Relaxed point defects in ZrPd3 (P63/mmc)

Each is one defect in a periodic cell, named by the atoms that it adds and removes. Nearby atoms may have rearranged, and its site needn't be the most stable one. Unless it was free, the lattice is the bulk crystal's, which may come from another functional.

One interstitial H atom (HPd12Zr4), relaxed in r2SCAN with the lattice free:
17
Lattice="2.8333 4.9074 0 2.8333 -4.9074 0 0 0 -9.3562" pbc="T T T"
H 2.833 4.905 -7.188
Zr 2.833 -1.638 -7.013
Pd 1.489 0.857 -7.007
Pd 4.178 0.857 -7.007
Pd 2.833 3.186 -7.007
Pd 1.421 -2.454 -4.664
Pd 4.246 -2.454 -4.664
Pd 2.833 -0.007 -4.664
Zr 2.833 4.905 -4.622
Pd 2.833 -3.246 -2.344
Pd 1.441 -0.834 -2.344
Pd 4.226 -0.834 -2.344
Zr 2.833 1.634 -2.332
Zr 2.833 4.905 -0.088
Pd 1.421 -2.453 -0.011
Pd 4.246 -2.453 -0.011
Pd 2.833 -0.007 -0.011
